Relaxed structures from a DFT study of GaEt3 adsorbed on bare Rh(111)

They can include metastable forms and reference structures, such as a clean host or a free molecule. Learned potentials proposed many of the starting structures, and made any amorphous part.

A slab (C6GaH15Rh64), relaxed in rev-vdW-DF2 with the first 32 atoms held:
86
Lattice="10.7806 0 0 -5.3903 9.3363 0 0 0 27.1674" pbc="T T F"
Rh 0 1.556 5.031
Rh 2.696 1.556 5.031
Rh 5.39 1.556 5.031
Rh 8.086 1.556 5.031
Rh -1.347 3.89 5.031
Rh 1.347 3.89 5.031
Rh 4.043 3.89 5.031
Rh 6.737 3.89 5.031
Rh -2.696 6.224 5.031
Rh 0 6.224 5.031
Rh 2.696 6.224 5.031
Rh 5.39 6.224 5.031
Rh -4.043 8.559 5.031
Rh -1.347 8.559 5.031
Rh 1.347 8.559 5.031
Rh 4.043 8.559 5.031
Rh 1.347 0.778 7.232
Rh 4.043 0.778 7.232
Rh 6.737 0.778 7.232
Rh 9.433 0.778 7.232
Rh 0 3.112 7.232
Rh 2.696 3.112 7.232
Rh 5.39 3.112 7.232
Rh 8.086 3.112 7.232
Rh -1.347 5.447 7.232
Rh 1.347 5.447 7.232
Rh 4.043 5.447 7.232
Rh 6.738 5.447 7.232
Rh -2.696 7.78 7.232
Rh 0 7.78 7.232
Rh 2.696 7.78 7.232
Rh 5.39 7.78 7.232
Rh 8.076 0 9.381
Rh -1.345 2.33 9.388
Rh 1.342 2.345 9.426
Rh 4.02 2.33 9.422
Rh 6.731 2.337 9.39
Rh 0.001 4.669 9.393
Rh 2.696 4.687 9.41
Rh 5.38 4.668 9.376
Rh 8.075 4.679 9.388
Rh -4.055 7.025 9.418
Rh -1.35 7.002 9.389
Rh 1.363 7 9.404
Rh 4.041 7.007 9.418
Rh -2.715 9.331 9.397
Rh -0.008 9.334 9.397
Rh 5.39 9.327 9.418
Rh 4.084 3.872 11.549
Rh -0.035 6.242 11.541
Rh -1.329 8.54 11.549
Rh 2.709 1.539 11.603
Rh -0.056 1.589 11.553
Rh 5.408 1.559 11.557
Rh 8.074 1.567 11.555
Rh -1.374 3.897 11.55
Rh 1.35 3.904 11.606
Rh 6.74 3.893 11.554
Rh -2.698 6.223 11.562
Rh 5.411 6.189 11.56
Rh 1.341 8.575 11.555
Rh 3.987 8.588 11.588
Rh 2.675 6.194 11.712
Rh -4.027 8.602 11.794
H 2.531 1.34 13.434
C 2.043 0.281 13.542
H 1.58 4.221 13.476
C 2.063 5.274 13.514
Ga 5.07 7.579 13.53
H 0.15 6.269 13.932
H -1.413 8.625 13.887
H 3.025 5.053 14.01
H 1.14 0.565 14.109
C 1.152 6.129 14.389
C -2.372 8.827 14.411
H 1.578 7.131 14.549
H -2.789 7.851 14.702
H 3.275 0.051 15.329
H 0.99 5.652 15.374
H 5.087 5.162 15.475
C 5.059 7.354 15.502
H 6.691 5.891 15.588
H 4.011 7.459 15.824
C 5.646 6.002 15.915
H 5.62 8.195 15.939
H 5.625 5.877 17.01

A slab (C6GaH15Rh64), relaxed in vdW-DF2 with the first 32 atoms held:
86
Lattice="11.1738 0 0 -5.5869 9.6768 0 0 0 28.1583" pbc="T T F"
Rh 0 1.612 5.215
Rh 2.794 1.612 5.215
Rh 5.587 1.612 5.215
Rh 8.381 1.612 5.215
Rh -1.396 4.032 5.215
Rh 1.396 4.032 5.215
Rh 4.19 4.032 5.215
Rh 6.983 4.032 5.215
Rh -2.794 6.451 5.215
Rh 0 6.451 5.215
Rh 2.794 6.451 5.215
Rh 5.587 6.451 5.215
Rh -4.19 8.871 5.215
Rh -1.396 8.871 5.215
Rh 1.396 8.871 5.215
Rh 4.19 8.871 5.215
Rh 1.396 0.806 7.495
Rh 4.19 0.806 7.495
Rh 6.983 0.806 7.495
Rh 9.777 0.806 7.495
Rh 0 3.226 7.495
Rh 2.794 3.226 7.495
Rh 5.587 3.226 7.495
Rh 8.381 3.226 7.495
Rh -1.396 5.645 7.495
Rh 1.396 5.645 7.495
Rh 4.19 5.645 7.495
Rh 6.983 5.645 7.495
Rh -2.794 8.064 7.495
Rh 0 8.064 7.495
Rh 2.794 8.064 7.495
Rh 5.587 8.064 7.495
Rh 1.394 2.417 9.731
Rh 4.179 2.425 9.745
Rh 6.982 2.423 9.733
Rh 9.777 2.408 9.728
Rh 0 4.841 9.718
Rh 5.578 4.848 9.716
Rh 8.366 4.854 9.73
Rh -1.403 7.265 9.725
Rh 1.418 7.255 9.745
Rh -2.817 9.667 9.747
Rh -0.003 9.675 9.741
Rh 2.797 9.669 9.725
Rh 2.795 4.868 9.753
Rh -4.207 7.287 9.766
Rh 4.184 7.259 9.771
Rh 5.59 9.655 9.769
Rh -0.021 1.629 11.981
Rh 2.801 1.632 11.962
Rh 5.594 1.623 11.979
Rh 8.375 1.624 11.979
Rh -1.412 4.036 11.97
Rh 1.376 4.034 11.954
Rh 4.204 4.044 11.979
Rh 6.983 4.037 11.977
Rh -0.013 6.449 11.951
Rh 5.606 6.413 12
Rh -2.786 6.464 11.986
Rh -1.387 8.86 11.963
Rh 1.396 8.878 11.976
Rh 4.148 8.901 12.043
Rh 2.733 6.426 12.328
Rh -4.128 8.941 12.424
Ga 5.252 7.822 14.046
H 2.53 0.972 14.222
H 1.804 5.034 14.409
C 2.335 5.992 14.399
C -3.527 9.669 14.397
H -1.59 8.693 14.665
H 3.322 5.82 14.831
H 0.515 7.13 14.799
H 1.15 0.2 14.963
H 1.993 8.048 15.098
C 1.542 7.054 15.165
C -2.558 8.768 15.171
H -2.936 7.752 15.302
H 5.234 5.317 15.998
H 6.841 6.023 16.126
C 5.23 7.514 16.061
H 1.491 6.785 16.231
H -2.372 9.188 16.17
C 5.802 6.135 16.447
H 4.194 7.625 16.386
H 5.808 8.325 16.508
H 5.776 5.997 17.533
